Relaxed structures: Nb2GeO6

In Nb2GeO6, one Nb atom in 8 (site 2 of 2) was replaced by V, Ta or Bi. All runs used one cell of 36 atoms, in which the atoms and the lattice relaxed.

Nb2GeO6 (Cc), relaxed in PBEsol:
{"group": "Cc", "cell": {"a": 16.816, "b": 4.865, "c": 5.552, "beta": 90.27}, "sites": [["Ge", "4a", 0, 0.1926, 0.9959], ["Nb", "4a", 0.1631, 0.2453, 0.3804], ["Nb", "4a", 0.3257, 0.2572, 0.0299], ["O", "4a", 0.0608, 0.0777, 0.2946], ["O", "4a", 0.1319, 0.4628, 0.63], ["O", "4a", 0.2094, 0.0605, 0.05], ["O", "4a", 0.2716, 0.4384, 0.3457], ["O", "4a", 0.3494, 0.0387, 0.7674], ["O", "4a", 0.4221, 0.4256, 0.0848]]}

Nb2GeO6 (Cc), relaxed in r2SCAN:
{"group": "Cc", "cell": {"a": 16.862, "b": 4.877, "c": 5.574, "beta": 90.01}, "sites": [["Ge", "4a", 0.0005, 0.1894, 0.4972], ["Nb", "4a", 0.1632, 0.2457, 0.1166], ["Nb", "4a", 0.326, 0.2567, 0.4739], ["O", "4a", 0.0604, 0.077, 0.2025], ["O", "4a", 0.1326, 0.4586, 0.8661], ["O", "4a", 0.2088, 0.0612, 0.4514], ["O", "4a", 0.2719, 0.437, 0.1547], ["O", "4a", 0.3488, 0.0416, 0.7374], ["O", "4a", 0.4219, 0.4251, 0.4214]]}

V substituting for Nb (site 2 of 2) in Nb2GeO6 (Cc), 1 in 8, relaxed in HSE06:
36
Lattice="-0.0455 4.8588 5.5737 -0.0452 -4.8197 5.5396 8.3701 -2.4199 -0.0216" pbc="T T T"
O 1.019 0.365 1.657
O 4.525 -2.687 1.884
Ge -0.021 -0.919 2.803
Nb 5.444 -1.185 2.873
O 3.489 -0.291 3.064
O 7.049 -2.008 3.176
O 2.176 -2.599 3.464
O 2.208 2.245 3.486
O 5.786 -4.546 4.338
O 5.804 0.206 4.265
O 0.991 -0.384 4.446
O 4.529 -2.167 4.707
O 4.528 2.757 4.697
Nb 2.771 -1.221 4.899
Ge -0.025 0.879 5.529
Ge -0.034 -3.879 5.556
V 5.439 -3.607 5.629
Nb 5.425 1.245 5.727
O 3.461 -4.532 5.818
O 3.458 0.288 5.836
O 6.878 -2.828 5.947
O 7.021 2.077 5.994
O 2.143 2.609 6.25
O 2.164 -2.231 6.262
O 5.742 -4.95 6.975
O 5.79 -0.128 7.085
O 0.94 0.376 7.199
O 4.503 -2.668 7.46
Nb 2.676 -3.625 7.663
Nb 2.661 1.24 7.66
Ge 8.291 -3.3 8.348
Nb 5.331 -1.275 8.453
O 3.441 -0.241 8.618
O 6.977 -1.988 8.786
O 0.939 -0.324 9.978
Nb 2.67 -1.115 10.456

V substituting for Nb (site 2 of 2) in Nb2GeO6 (Cc), 1 in 8, relaxed in PBEsol:
36
Lattice="-0.05 4.8488 5.5406 -0.0405 -4.8284 5.5229 8.351 -2.4275 -0.0174" pbc="T T T"
O 1.025 0.358 1.621
O 4.516 -2.703 1.898
Ge 8.326 -3.37 2.717
Nb 5.436 -1.205 2.875
O 3.493 -0.313 3.052
O 7.059 -2.029 3.207
O 2.155 -2.609 3.468
O 2.186 2.242 3.487
O 5.813 0.19 4.247
O 5.787 -4.573 4.31
O 0.985 -0.403 4.401
O 4.53 -2.179 4.704
O 4.511 2.748 4.689
Nb 2.741 -1.228 4.865
Ge 8.273 -1.559 5.441
Ge -0.035 -3.859 5.504
V 5.411 -3.616 5.623
Nb 5.403 1.247 5.71
O 3.484 -4.523 5.794
O 3.455 0.293 5.808
O 6.886 -2.835 5.969
O 7.013 2.083 6.005
O 2.116 2.603 6.24
O 2.142 -2.244 6.252
O 5.748 -4.965 6.951
O 5.803 -0.143 7.05
O 0.922 0.356 7.142
O 4.498 -2.69 7.435
Nb 2.683 -3.643 7.628
Nb 2.635 1.205 7.608
Ge 8.254 -3.342 8.275
Nb 5.329 -1.275 8.439
O 3.437 -0.272 8.573
O 6.98 -2.017 8.787
O 0.932 -0.336 9.913
Nb 2.648 -1.132 10.405

V substituting for Nb (site 2 of 2) in Nb2GeO6 (Cc), 1 in 8, relaxed in r2SCAN:
36
Lattice="-0.0336 4.863 5.5651 -0.0262 -4.8365 5.542 8.3768 -2.4313 0.0045" pbc="T T T"
O 1.022 0.358 1.647
O 4.537 -2.711 1.909
Ge -0.012 -0.929 2.792
Nb 5.464 -1.198 2.88
O 3.5 -0.316 3.065
O 7.078 -2.033 3.195
O 2.182 -2.63 3.509
O 2.214 2.228 3.527
O 5.81 -4.562 4.321
O 5.83 0.208 4.253
O 0.99 -0.392 4.44
O 4.555 -2.172 4.732
O 4.543 2.764 4.714
Nb 2.768 -1.227 4.909
Ge 8.335 -1.566 5.535
Ge -0.015 -3.885 5.56
V 5.45 -3.618 5.637
Nb 5.442 1.248 5.729
O 3.497 -4.528 5.819
O 3.473 0.301 5.833
O 6.922 -2.837 5.975
O 7.05 2.086 6.011
O 2.178 -2.224 6.305
O 2.153 2.63 6.29
O 5.78 -4.982 6.966
O 5.826 -0.152 7.068
O 0.944 0.361 7.188
O 4.534 -2.699 7.476
Nb 2.706 -3.646 7.678
Nb 2.673 1.221 7.666
Ge 8.316 -3.331 8.364
Nb 5.372 -1.282 8.465
O 3.463 -0.271 8.61
O 7.022 -2.019 8.802
O 0.957 -0.334 9.97
Nb 2.689 -1.13 10.466

Bi substituting for Nb (site 2 of 2) in Nb2GeO6 (Cc), 1 in 8, relaxed in HSE06:
36
Lattice="-0.1339 4.9892 5.6464 -0.1654 -4.9743 5.6329 8.5705 -2.4639 -0.1722" pbc="T T T"
O 5.956 -0.392 1.482
O 0.843 0.487 1.65
O 4.616 -2.773 1.858
Ge -0.076 -0.874 2.769
Nb 5.491 -1.273 2.985
O 3.418 -0.214 2.951
O 7.032 -2.211 3.302
O 2.199 -2.616 3.42
O 2.157 2.301 3.408
O 5.979 -4.972 4.17
O 5.841 0.274 4.219
O 0.934 -0.351 4.424
O 4.428 -1.965 4.548
O 4.46 2.811 4.702
Nb 2.724 -1.158 4.891
Ge 8.236 -6.487 5.587
Ge -0.139 0.62 5.645
Nb 5.378 1.287 5.661
O 3.275 -4.723 5.786
O 3.403 0.367 5.824
Bi 5.562 -3.691 5.855
O 6.972 2.143 5.985
O 2.139 -2.239 6.202
O 2.131 2.73 6.238
O 7.883 -3.533 6.584
O 5.685 -0.173 6.997
O 0.952 0.623 7.301
Nb 2.606 -3.67 7.691
O 4.316 -2.744 7.655
Nb 2.747 1.401 7.743
Ge -0.161 -0.375 8.304
Nb 5.278 -1.119 8.53
O 6.903 -2.129 8.64
O 3.367 -0.197 8.65
O 0.693 -0.575 9.825
Nb 2.525 -1.237 10.492

Bi substituting for Nb (site 2 of 2) in Nb2GeO6 (Cc), 1 in 8, relaxed in PBEsol:
36
Lattice="-0.1049 4.975 5.6187 -0.1738 -4.9635 5.6075 8.5394 -2.4255 -0.1559" pbc="T T T"
O 5.987 -0.409 1.453
O 0.858 0.501 1.621
O 4.608 -2.766 1.859
Ge 8.459 -3.311 2.565
O 3.442 -0.222 2.94
Nb 5.467 -1.241 2.979
O 2.155 -2.583 3.429
O 7.011 -2.21 3.355
O 2.153 2.324 3.426
O 5.986 -4.937 4.161
O 5.844 0.286 4.196
O 0.947 -0.322 4.366
O 4.411 -1.971 4.552
O 4.477 2.832 4.697
Nb 2.708 -1.138 4.877
Ge 8.37 -1.789 5.414
Ge 8.19 -6.427 5.522
Nb 5.386 1.295 5.671
O 3.282 -4.665 5.782
Bi 5.538 -3.642 5.834
O 3.407 0.395 5.807
O 7.003 2.141 5.988
O 2.103 -2.22 6.206
O 2.144 2.756 6.245
O 7.867 -3.511 6.522
O 5.699 -0.184 6.961
O 0.958 0.633 7.248
O 4.295 -2.722 7.644
Nb 2.571 -3.658 7.657
Nb 2.746 1.417 7.706
Ge -0.133 -0.402 8.245
Nb 5.266 -1.126 8.516
O 6.886 -2.152 8.636
O 3.373 -0.189 8.628
O 0.708 -0.523 9.809
Nb 2.539 -1.202 10.45

Bi substituting for Nb (site 2 of 2) in Nb2GeO6 (Cc), 1 in 8, relaxed in r2SCAN:
36
Lattice="-0.099 4.9947 5.6392 -0.1381 -4.973 5.6194 8.5709 -2.4586 -0.1261" pbc="T T T"
O 5.965 -0.421 1.444
O 0.847 0.483 1.651
O 4.639 -2.793 1.878
Ge 8.505 -3.341 2.642
Nb 5.511 -1.264 2.986
O 3.441 -0.24 2.954
O 7.067 -2.208 3.317
O 2.199 -2.635 3.473
O 2.165 2.29 3.465
O 5.991 -4.906 4.143
O 5.879 0.296 4.19
O 0.951 -0.342 4.42
O 4.457 -1.968 4.573
O 4.502 2.839 4.725
Nb 2.744 -1.151 4.909
Ge 8.272 -6.474 5.616
Ge -0.109 0.628 5.646
Nb 5.426 1.292 5.671
O 3.31 -4.687 5.787
O 3.435 0.391 5.821
Bi 5.612 -3.649 5.867
O 7.035 2.143 6.001
O 2.15 -2.215 6.251
O 2.166 2.763 6.287
O 7.932 -3.544 6.624
O 5.732 -0.2 6.966
O 0.988 0.624 7.293
Nb 2.632 -3.67 7.702
O 4.355 -2.749 7.671
Nb 2.784 1.413 7.754
Ge -0.114 -0.389 8.302
Nb 5.324 -1.111 8.542
O 3.402 -0.211 8.647
O 6.951 -2.128 8.679
O 0.736 -0.549 9.838
Nb 2.583 -1.209 10.499
